Relaxed structures: amorphous Al0.8Hf0.2O0.97N0.42 on 4H-SiC

The learned potential PET-MAD made the insulator by melting and quenching. DFT then relaxed each cell, the stacks only partly.

A periodic stack with two interfaces, and hydrogen caps where the channel is cut (Al40C120H24Hf10N24O56Si120), relaxed in r2SCAN:
394
Lattice="9.2284 5.328 0 -9.2284 5.328 0 0 0 45.0882" pbc="T T T"
Si 1.511 2.7 0.005
Si 4.614 2.678 0.003
Si -0.021 5.343 0.021
Si 3.059 5.322 0.01
Si -6.152 5.365 0.005
Si 1.544 8.031 0.027
Si 4.613 7.977 0.036
Si 6.132 5.312 0.112
C -0.012 1.774 0.569
C 3.06 1.816 0.615
C -7.69 4.465 0.646
C -4.598 4.452 0.589
C -1.553 4.451 0.595
C 1.504 4.455 0.639
C -3.086 7.116 0.641
C -0.013 7.124 0.587
C 3.065 7.107 0.626
C -1.532 9.77 0.618
C 4.587 4.436 0.661
C 6.135 7.101 0.67
Si -0.001 1.768 2.486
Si 3.072 1.783 2.509
Si -7.693 4.447 2.508
Si -4.609 4.443 2.499
Si -1.542 4.442 2.503
Si 1.53 4.439 2.523
Si 4.607 4.435 2.529
Si -3.076 7.107 2.513
Si -0.004 7.109 2.5
Si 3.075 7.104 2.516
Si 6.148 7.104 2.535
Si -1.528 9.765 2.503
C -1.538 0.888 3.142
C 1.538 0.888 3.142
C -6.152 3.552 3.142
C -3.076 3.552 3.142
C 0 3.552 3.142
C 3.076 3.552 3.142
C 6.152 3.552 3.142
C -4.614 6.216 3.142
C -1.538 6.216 3.142
C 1.538 6.216 3.142
C 4.614 6.216 3.142
C 0 8.88 3.142
Si -1.538 0.888 5.036
Si 1.538 0.888 5.036
Si -6.152 3.552 5.036
Si -3.076 3.552 5.036
Si 0 3.552 5.036
Si 3.076 3.552 5.036
Si 6.152 3.552 5.036
Si -4.614 6.216 5.036
Si -1.538 6.216 5.036
Si 1.538 6.216 5.036
Si 4.614 6.216 5.036
Si 0 8.88 5.036
C -3.076 1.776 5.666
C 0 1.776 5.666
C 3.076 1.776 5.666
C -7.69 4.44 5.666
C -4.614 4.44 5.666
C -1.538 4.44 5.666
C 1.538 4.44 5.666
C 4.614 4.44 5.666
C 7.69 4.44 5.666
C -3.076 7.104 5.666
C 0 7.104 5.666
C 3.076 7.104 5.666
Si -3.076 1.776 7.554
Si 0 1.776 7.554
Si 3.076 1.776 7.554
Si -7.69 4.44 7.554
Si -4.614 4.44 7.554
Si -1.538 4.44 7.554
Si 1.538 4.44 7.554
Si 4.614 4.44 7.554
Si 7.69 4.44 7.554
Si -3.076 7.104 7.554
Si 0 7.104 7.554
Si 3.076 7.104 7.554
C 0 0 8.178
C -4.614 2.664 8.178
C -1.538 2.664 8.178
C 1.538 2.664 8.178
C 4.614 2.664 8.178
C -6.152 5.328 8.178
C -3.076 5.328 8.178
C 0 5.328 8.178
C 3.076 5.328 8.178
C 6.152 5.328 8.178
C -1.538 7.992 8.178
C 1.538 7.992 8.178
Si 0 0 10.071
Si -4.614 2.664 10.071
Si -1.538 2.664 10.071
Si 1.538 2.664 10.071
Si 4.614 2.664 10.071
Si -6.152 5.328 10.071
Si -3.076 5.328 10.071
Si 0 5.328 10.071
Si 3.076 5.328 10.071
Si 6.152 5.328 10.071
Si -1.538 7.992 10.071
Si 1.538 7.992 10.071
C -3.076 1.776 10.702
C 0 1.776 10.702
C 3.076 1.776 10.702
C -7.69 4.44 10.702
C -4.614 4.44 10.702
C -1.538 4.44 10.702
C 1.538 4.44 10.702
C 4.614 4.44 10.702
C 7.69 4.44 10.702
C -3.076 7.104 10.702
C 0 7.104 10.702
C 3.076 7.104 10.702
H -3.076 1.776 11.772
H 0 1.776 11.772
H 3.076 1.776 11.772
H -7.69 4.44 11.772
H -4.614 4.44 11.772
H -1.538 4.44 11.772
H 1.538 4.44 11.772
H 4.614 4.44 11.772
H 7.69 4.44 11.772
H -3.076 7.104 11.772
H 0 7.104 11.772
H 3.076 7.104 11.772
H -3.076 1.776 15.632
H 0 1.776 15.632
H 3.076 1.776 15.632
H -7.69 4.44 15.632
H -4.614 4.44 15.632
H -1.538 4.44 15.632
H 1.538 4.44 15.632
H 4.614 4.44 15.632
H 7.69 4.44 15.632
H -3.076 7.104 15.632
H 0 7.104 15.632
H 3.076 7.104 15.632
C -3.076 1.776 16.702
C 0 1.776 16.702
C 3.076 1.776 16.702
C -7.69 4.44 16.702
C -4.614 4.44 16.702
C -1.538 4.44 16.702
C 1.538 4.44 16.702
C 4.614 4.44 16.702
C 7.69 4.44 16.702
C -3.076 7.104 16.702
C 0 7.104 16.702
C 3.076 7.104 16.702
Si 0 0 17.333
Si -4.614 2.664 17.333
Si -1.538 2.664 17.333
Si 1.538 2.664 17.333
Si 4.614 2.664 17.333
Si -6.152 5.328 17.333
Si -3.076 5.328 17.333
Si 0 5.328 17.333
Si 3.076 5.328 17.333
Si 6.152 5.328 17.333
Si -1.538 7.992 17.333
Si 1.538 7.992 17.333
C 0 0 19.227
C -4.614 2.664 19.227
C -1.538 2.664 19.227
C 1.538 2.664 19.227
C 4.614 2.664 19.227
C -6.152 5.328 19.227
C -3.076 5.328 19.227
C 0 5.328 19.227
C 3.076 5.328 19.227
C 6.152 5.328 19.227
C -1.538 7.992 19.227
C 1.538 7.992 19.227
Si -3.076 1.776 19.85
Si 0 1.776 19.85
Si 3.076 1.776 19.85
Si -7.69 4.44 19.85
Si -4.614 4.44 19.85
Si -1.538 4.44 19.85
Si 1.538 4.44 19.85
Si 4.614 4.44 19.85
Si 7.69 4.44 19.85
Si -3.076 7.104 19.85
Si 0 7.104 19.85
Si 3.076 7.104 19.85
C -3.076 1.776 21.738
C 0 1.776 21.738
C 3.076 1.776 21.738
C -7.69 4.44 21.738
C -4.614 4.44 21.738
C -1.538 4.44 21.738
C 1.538 4.44 21.738
C 4.614 4.44 21.738
C 7.69 4.44 21.738
C -3.076 7.104 21.738
C 0 7.104 21.738
C 3.076 7.104 21.738
Si -1.538 0.888 22.369
Si 1.538 0.888 22.369
Si -6.152 3.552 22.369
Si -3.076 3.552 22.369
Si 0 3.552 22.369
Si 3.076 3.552 22.369
Si 6.152 3.552 22.369
Si -4.614 6.216 22.369
Si -1.538 6.216 22.369
Si 1.538 6.216 22.369
Si 4.614 6.216 22.369
Si 0 8.88 22.369
C -1.538 0.888 24.262
C 1.538 0.888 24.262
C -6.152 3.552 24.262
C -3.076 3.552 24.262
C 0 3.552 24.262
C 3.076 3.552 24.262
C 6.152 3.552 24.262
C -4.614 6.216 24.262
C -1.538 6.216 24.262
C 1.538 6.216 24.262
C 4.614 6.216 24.262
C 0 8.88 24.262
Si -3.074 1.775 24.873
Si 0.003 1.774 24.884
Si 3.075 1.779 24.922
Si -7.686 4.439 24.888
Si -4.609 4.44 24.896
Si -1.539 4.433 24.893
Si 1.538 4.433 24.887
Si 4.62 4.436 24.887
Si -3.077 7.103 24.888
Si -0.002 7.101 24.904
Si 3.083 7.1 24.89
Si -1.536 9.764 24.871
C -1.524 9.761 26.748
C 0.008 1.755 26.779
C -7.674 4.431 26.774
C -4.585 4.436 26.784
C -1.529 4.413 26.787
C 1.538 4.42 26.763
C 4.643 4.428 26.77
C -3.068 7.101 26.771
C 0 7.092 26.83
C 3.103 7.082 26.783
C 6.167 7.094 26.754
C 3.078 1.784 26.855
Si 0.011 10.631 27.346
Si -1.531 2.628 27.387
Si -4.579 2.657 27.369
Si -3.045 5.338 27.425
Si 0.012 5.291 27.399
Si 3.086 5.276 27.397
Si 6.177 5.327 27.368
Si -4.585 7.992 27.423
Si -1.551 8.005 27.397
Si 1.569 7.978 27.382
Si 1.511 2.662 27.451
Si -6.123 5.31 27.462
O 0.006 5.115 29.041
O 6.286 5.376 29.022
O 1.686 7.996 29.017
O -1.707 8.177 29.048
O -0.053 10.612 29.034
O -1.538 2.515 29.067
O -4.449 2.611 29.054
O 1.252 2.713 29.108
N 3.065 5.119 29.089
N -6.077 5.187 29.144
N -2.941 5.441 29.148
O -4.417 8.064 29.086
Al -1.452 4.739 30.12
Al -2.98 7.213 30.147
Al -1.515 9.746 30.088
Al -0.039 1.759 30.177
Al 4.379 4.218 30.157
Al 1.497 4.387 30.205
Al -2.909 1.714 30.267
Hf -7.561 4.399 30.334
Hf -4.482 4.526 30.332
Hf 3.14 6.898 30.283
O 6.101 3.654 31.024
O -0.212 3.668 31.051
N 7.726 6.039 31.146
O 1.425 6.109 31.052
O -1.547 6.339 31.101
N 4.848 6.192 31.224
O -0.125 8.815 31.165
N 1.32 0.892 31.319
N 2.956 3.669 31.308
O -4.531 6.404 31.323
N 3.181 8.731 31.303
N -2.91 3.367 31.386
Al 2.881 1.849 31.528
Al 0.013 7.061 31.587
Al 5.983 5.033 32.214
Al -1.317 3.38 32.511
Hf -0.145 0.435 32.897
Hf -4.614 2.745 32.942
Al 3.278 3.831 33.205
Al -4.498 6.256 33.218
O 3.344 2.018 33.29
O 0.176 6.633 33.314
O -4.756 4.576 33.446
O 4.722 4.809 33.52
O 7.196 4.915 33.539
N -0.32 2.26 33.566
O -1.699 4.6 33.767
O -3.095 6.92 33.907
Al -1.44 6.348 34.089
O 3.105 7.103 34.056
O 1.831 4.343 34.162
Al 1.614 6.166 34.36
O 0.298 9.94 34.511
N -3.475 2.152 34.698
Al 5.971 5.545 34.834
Al 0.658 3.06 34.884
Al -1.35 9.244 35.036
Al -2.291 3.728 35.281
N -1.197 7.46 35.538
O 6.025 3.841 35.551
Al 4.035 7.285 35.657
O 1.394 1.846 35.983
O -0.557 3.787 35.989
O 1.477 6.4 36.068
Hf -3.279 7.076 36.241
O -5.169 7.62 36.249
N -3.118 5.013 36.314
N 7.627 5.447 36.27
O 4.292 5.729 36.548
Hf -8.891 5.466 36.652
N -5.515 3.23 36.822
Al 0.077 7.177 36.811
Al 2.613 2.486 37.164
O 0.744 8.801 37.288
Al -4.182 4.181 37.467
Hf 5.989 4.609 37.479
O 1.802 4.074 37.572
Al -0.038 4.392 37.635
Al 2.998 5.392 37.94
Al 2.349 8.471 37.951
N -0.496 6.091 38.197
N -2.955 7.979 38.217
N 0.5 0.794 38.563
O -0.96 3.311 38.697
O -5.97 7.168 38.73
O 6.706 5.997 38.814
O 2.342 6.871 38.821
N 4.332 4.551 38.966
O -3.653 3.928 39.137
O -6.331 4.391 39.115
Al -1.005 1.565 39.212
Al 4.713 2.721 39.43
Al -7.137 5.994 39.462
Hf -1.585 7.004 39.625
Al -2.064 3.823 40.001
Al 5.35 5.674 39.957
Al -5.119 3.477 40.215
Al 1.542 6.888 40.55
O 4.913 7.188 40.717
O -1.699 2.245 40.801
O -1.718 5.307 40.879
N -3.696 7.427 41.025
N -0.166 7.665 41.001
O 1.56 5.229 41.074
O -7.239 6.473 41.079
O 2.639 8.179 41.167
O 6.196 4.933 41.291
O -4.691 4.517 41.547
Al -4.486 6.154 42.306
Hf 6.229 6.872 42.32
Al -3.22 8.784 42.358
Al -1.39 6.212 42.451
Al 0.015 8.777 42.546
Al -5.981 3.645 42.638
Al 1.541 4.564 42.637
Al 1.54 0.977 42.685
N 0.116 10.56 43.23
N -1.576 7.995 43.28
O 1.471 2.774 43.381
O -0.022 5.321 43.399
N -6.113 5.442 43.378
O -2.96 5.577 43.375
O -4.491 7.957 43.441
O -1.776 2.598 43.48
O 2.911 5.202 43.498
O 4.57 7.919 43.452
O 1.586 8.183 43.459
O 6.051 5.247 43.576
Si -3.066 5.371 45.048
Si -1.577 8.012 45.037
Si -0.004 10.638 44.959
Si -1.575 2.656 45.084

A periodic stack with two interfaces, and hydrogen caps where the channel is cut (Al40C120H24Hf10N24O56Si120), relaxed in r2SCAN:
394
Lattice="9.2284 5.328 0 -9.2284 5.328 0 0 0 45.2444" pbc="T T T"
Si -3.064 5.363 0.009
Si 0.039 5.375 0.083
Si -1.503 8.016 0.105
Si 1.542 8.02 0.067
Si 3.116 5.311 0.152
C -3.041 1.809 0.524
C 0.026 1.844 0.495
C 3.097 1.792 0.526
C -4.584 4.436 0.596
C -7.649 4.479 0.638
C -1.527 4.489 0.623
C 7.726 4.473 0.648
C -3.06 7.123 0.642
C 1.559 4.448 0.664
C 4.659 4.449 0.672
C 0.019 7.143 0.704
C 3.088 7.111 0.667
Si 0.005 1.795 2.45
Si -3.067 1.782 2.465
Si 3.074 1.779 2.474
Si -7.681 4.448 2.518
Si -4.609 4.435 2.503
Si -1.54 4.444 2.506
Si 1.538 4.432 2.529
Si 4.626 4.438 2.533
Si 7.697 4.448 2.52
Si -3.075 7.104 2.525
Si 3.079 7.106 2.535
Si 0.003 7.111 2.555
C -1.538 0.888 3.142
C 1.538 0.888 3.142
C -6.152 3.552 3.142
C -3.076 3.552 3.142
C 0 3.552 3.142
C 3.076 3.552 3.142
C 6.152 3.552 3.142
C -4.614 6.216 3.142
C -1.538 6.216 3.142
C 1.538 6.216 3.142
C 4.614 6.216 3.142
C 0 8.88 3.142
Si -1.538 0.888 5.036
Si 1.538 0.888 5.036
Si -6.152 3.552 5.036
Si -3.076 3.552 5.036
Si 0 3.552 5.036
Si 3.076 3.552 5.036
Si 6.152 3.552 5.036
Si -4.614 6.216 5.036
Si -1.538 6.216 5.036
Si 1.538 6.216 5.036
Si 4.614 6.216 5.036
Si 0 8.88 5.036
C -3.076 1.776 5.666
C 0 1.776 5.666
C 3.076 1.776 5.666
C -7.69 4.44 5.666
C -4.614 4.44 5.666
C -1.538 4.44 5.666
C 1.538 4.44 5.666
C 4.614 4.44 5.666
C 7.69 4.44 5.666
C -3.076 7.104 5.666
C 0 7.104 5.666
C 3.076 7.104 5.666
Si -3.076 1.776 7.554
Si 0 1.776 7.554
Si 3.076 1.776 7.554
Si -7.69 4.44 7.554
Si -4.614 4.44 7.554
Si -1.538 4.44 7.554
Si 1.538 4.44 7.554
Si 4.614 4.44 7.554
Si 7.69 4.44 7.554
Si -3.076 7.104 7.554
Si 0 7.104 7.554
Si 3.076 7.104 7.554
C 0 0 8.178
C -4.614 2.664 8.178
C -1.538 2.664 8.178
C 1.538 2.664 8.178
C 4.614 2.664 8.178
C -6.152 5.328 8.178
C -3.076 5.328 8.178
C 0 5.328 8.178
C 3.076 5.328 8.178
C 6.152 5.328 8.178
C -1.538 7.992 8.178
C 1.538 7.992 8.178
Si 0 0 10.071
Si -4.614 2.664 10.071
Si -1.538 2.664 10.071
Si 1.538 2.664 10.071
Si 4.614 2.664 10.071
Si -6.152 5.328 10.071
Si -3.076 5.328 10.071
Si 0 5.328 10.071
Si 3.076 5.328 10.071
Si 6.152 5.328 10.071
Si -1.538 7.992 10.071
Si 1.538 7.992 10.071
C -3.076 1.776 10.702
C 0 1.776 10.702
C 3.076 1.776 10.702
C -7.69 4.44 10.702
C -4.614 4.44 10.702
C -1.538 4.44 10.702
C 1.538 4.44 10.702
C 4.614 4.44 10.702
C 7.69 4.44 10.702
C -3.076 7.104 10.702
C 0 7.104 10.702
C 3.076 7.104 10.702
H -3.076 1.776 11.772
H 0 1.776 11.772
H 3.076 1.776 11.772
H -7.69 4.44 11.772
H -4.614 4.44 11.772
H -1.538 4.44 11.772
H 1.538 4.44 11.772
H 4.614 4.44 11.772
H 7.69 4.44 11.772
H -3.076 7.104 11.772
H 0 7.104 11.772
H 3.076 7.104 11.772
H -3.076 1.776 15.632
H 0 1.776 15.632
H 3.076 1.776 15.632
H -7.69 4.44 15.632
H -4.614 4.44 15.632
H -1.538 4.44 15.632
H 1.538 4.44 15.632
H 4.614 4.44 15.632
H 7.69 4.44 15.632
H -3.076 7.104 15.632
H 0 7.104 15.632
H 3.076 7.104 15.632
C -3.076 1.776 16.702
C 0 1.776 16.702
C 3.076 1.776 16.702
C -7.69 4.44 16.702
C -4.614 4.44 16.702
C -1.538 4.44 16.702
C 1.538 4.44 16.702
C 4.614 4.44 16.702
C 7.69 4.44 16.702
C -3.076 7.104 16.702
C 0 7.104 16.702
C 3.076 7.104 16.702
Si 0 0 17.333
Si -4.614 2.664 17.333
Si -1.538 2.664 17.333
Si 1.538 2.664 17.333
Si 4.614 2.664 17.333
Si -6.152 5.328 17.333
Si -3.076 5.328 17.333
Si 0 5.328 17.333
Si 3.076 5.328 17.333
Si 6.152 5.328 17.333
Si -1.538 7.992 17.333
Si 1.538 7.992 17.333
C 0 0 19.227
C -4.614 2.664 19.227
C -1.538 2.664 19.227
C 1.538 2.664 19.227
C 4.614 2.664 19.227
C -6.152 5.328 19.227
C -3.076 5.328 19.227
C 0 5.328 19.227
C 3.076 5.328 19.227
C 6.152 5.328 19.227
C -1.538 7.992 19.227
C 1.538 7.992 19.227
Si -3.076 1.776 19.85
Si 0 1.776 19.85
Si 3.076 1.776 19.85
Si -7.69 4.44 19.85
Si -4.614 4.44 19.85
Si -1.538 4.44 19.85
Si 1.538 4.44 19.85
Si 4.614 4.44 19.85
Si 7.69 4.44 19.85
Si -3.076 7.104 19.85
Si 0 7.104 19.85
Si 3.076 7.104 19.85
C -3.076 1.776 21.738
C 0 1.776 21.738
C 3.076 1.776 21.738
C -7.69 4.44 21.738
C -4.614 4.44 21.738
C -1.538 4.44 21.738
C 1.538 4.44 21.738
C 4.614 4.44 21.738
C 7.69 4.44 21.738
C -3.076 7.104 21.738
C 0 7.104 21.738
C 3.076 7.104 21.738
Si -1.538 0.888 22.369
Si 1.538 0.888 22.369
Si -6.152 3.552 22.369
Si -3.076 3.552 22.369
Si 0 3.552 22.369
Si 3.076 3.552 22.369
Si 6.152 3.552 22.369
Si -4.614 6.216 22.369
Si -1.538 6.216 22.369
Si 1.538 6.216 22.369
Si 4.614 6.216 22.369
Si 0 8.88 22.369
C -1.538 0.888 24.262
C 1.538 0.888 24.262
C -6.152 3.552 24.262
C -3.076 3.552 24.262
C 0 3.552 24.262
C 3.076 3.552 24.262
C 6.152 3.552 24.262
C -4.614 6.216 24.262
C -1.538 6.216 24.262
C 1.538 6.216 24.262
C 4.614 6.216 24.262
C 0 8.88 24.262
Si -3.072 1.776 24.919
Si -0.002 1.773 24.935
Si 3.064 1.777 24.894
Si -4.619 4.437 24.871
Si -1.545 4.437 24.913
Si 1.546 4.438 24.93
Si 4.606 4.422 24.888
Si -3.09 7.093 24.882
Si 0.005 7.091 24.857
Si 3.077 7.096 24.884
Si -1.539 9.766 24.853
Si 1.526 9.764 24.87
C -4.655 4.42 26.734
C 0 7.064 26.729
C -1.56 9.727 26.711
C 3.029 1.748 26.782
C -1.567 4.431 26.826
C 4.592 4.369 26.77
C -3.118 7.059 26.779
C 3.071 7.08 26.766
C 6.145 7.08 26.848
C 1.477 9.732 26.754
C -0.018 1.749 26.869
C 1.552 4.434 26.869
Si -6.222 5.28 27.315
Si 6.132 5.253 27.327
Si -1.558 7.936 27.263
Si 1.533 7.958 27.329
Si -3.145 5.289 27.421
Si -0.014 5.316 27.391
Si -4.659 7.911 27.425
Si 4.582 7.986 27.388
Si -0.069 10.597 27.409
Si 1.527 2.647 27.53
Si 3.148 5.331 27.487
Si -1.545 2.663 27.561
O 6.2 4.988 28.947
O -1.431 7.883 28.88
O -4.712 2.765 29.017
O -6.346 5.229 28.96
O 1.504 7.891 28.989
O -3.431 5.237 29.066
O 0.009 5.402 29.101
O 3.504 5.423 29.084
O -4.793 7.652 29.09
O -0.212 10.419 29.087
N 1.515 2.714 29.292
N -1.49 2.904 29.263
Al 0.152 7.059 29.895
Al 0.053 3.714 29.963
Al -4.934 5.795 29.976
Al -1.683 9.349 29.951
Al 3.137 2.901 30.289
Al 4.958 5.34 30.291
Hf -3.067 3.523 30.504
Hf -8 5.855 30.471
Hf 3.017 8.015 30.581
O -0.65 8.219 30.968
O 1.535 6.52 31.11
N -4.869 4.28 31.203
N -6.176 6.635 31.204
O 4.737 6.94 31.221
O 3.989 4.094 31.263
N 6.534 4.745 31.33
O -2.057 4.944 31.379
N 1.667 9.45 31.615
O 0.481 3.898 31.73
O -0.099 1.225 31.789
Al -6.049 5.134 32.288
Al 7.661 5.641 32.417
Al 5.307 3.996 32.543
Al 1.122 5.436 32.497
Al 0.196 8.45 32.455
O -2.287 1.975 32.669
Al -0.459 2.69 32.946
Al -1.698 5.656 32.928
Al 5.066 7.125 33.068
N -0.12 6.667 33.206
O -3.378 7.862 33.242
O 3.135 7.33 33.422
O -0.744 9.672 33.406
N 4.93 5.382 33.744
O -1.19 4.088 33.756
O -6.303 5.213 33.999
O 1.855 4.776 34.108
O -4.16 3.165 34.306
O -2.863 5.671 34.287
Al 3.242 5.88 34.535
N 0.197 1.937 34.573
Al -2.677 3.99 34.782
Al -7.652 6.026 34.883
Al -3.2 7.303 34.89
Hf 3.013 8.719 35.087
Al -0.792 9.519 35.24
Hf 0.143 6.513 35.319
O 1.018 9.735 35.433
Al 5.584 5.039 35.465
O 5.15 3.327 35.734
Hf 1.154 3.447 35.837
N 7.288 5.453 35.827
N -1.414 7.812 35.787
O 2.538 1.804 35.858
N 2.034 7.026 35.853
Al -1.194 1.725 35.963
O 4.143 5.764 36.184
O -2.224 3.188 36.269
N -0.064 4.939 36.473
O -3.869 6.337 36.526
O -5.494 3.896 36.885
Hf 3.944 2.524 37.163
Al 2.692 5.816 37.219
O -0.079 2.198 37.319
N 2.474 3.941 37.52
Hf -2.292 7.321 37.652
Al -4.374 5.008 37.858
Hf -1.197 4.037 38.087
O -2.678 5.347 38.368
Al 3.077 8.422 38.444
O -5.515 6.26 38.52
N -3.684 8.495 38.645
N 2.648 6.655 38.841
O -7.322 4.256 39.032
O -0.867 7.175 38.98
Al -0.439 1.416 39.063
O -4.59 3.572 39.135
Al 1.872 3.437 39.276
O 0.464 4.496 39.347
N -1.723 2.65 39.436
O 1.33 1.761 39.541
N 8.255 5.061 39.467
Al 6.504 4.657 39.782
Al -6.615 5.814 39.922
Al -3.362 2.735 40.151
Al 3.609 5.674 40.181
O 5.341 6.134 40.156
Hf 0.792 6.34 40.165
Al 0.477 9.555 40.173
Al -4.515 7.927 40.359
N 3.239 3.777 40.563
Al -1.558 7.442 40.7
O -5.089 6.294 41.042
N -2.938 8.6 41.136
N 0.142 8.082 41.177
O -7.55 5.066 41.28
O -3.461 3.935 41.541
N -1.061 5.86 41.499
N 2.365 6.042 41.527
Al 2.548 4.239 42.4
Al -1.9 4.486 42.446
Al -4.558 5.17 42.37
Al -0.094 7.073 42.807
Al -7.714 4.472 42.896
Al -2.954 8.867 42.936
Al 2.932 6.973 43.015
O 1.796 3.035 43.459
O -1.524 3.103 43.491
O -6.05 5.131 43.517
O 6.242 5.134 43.609
O -9.051 5.272 43.623
O -3.177 5.378 43.561
O 4.345 7.873 43.565
N 1.493 8.013 43.566
O -4.405 8.09 43.596
O 3.177 5.333 43.741
O 0.081 5.545 43.727
O -1.505 7.984 43.665
Si 1.59 2.749 45.074
Si -1.513 2.765 45.085
Si 0.028 0.04 45.225
Si 4.653 2.696 45.227
Si -6.099 5.325 45.23
Si 6.192 5.341 45.215
Si 4.61 7.973 45.188
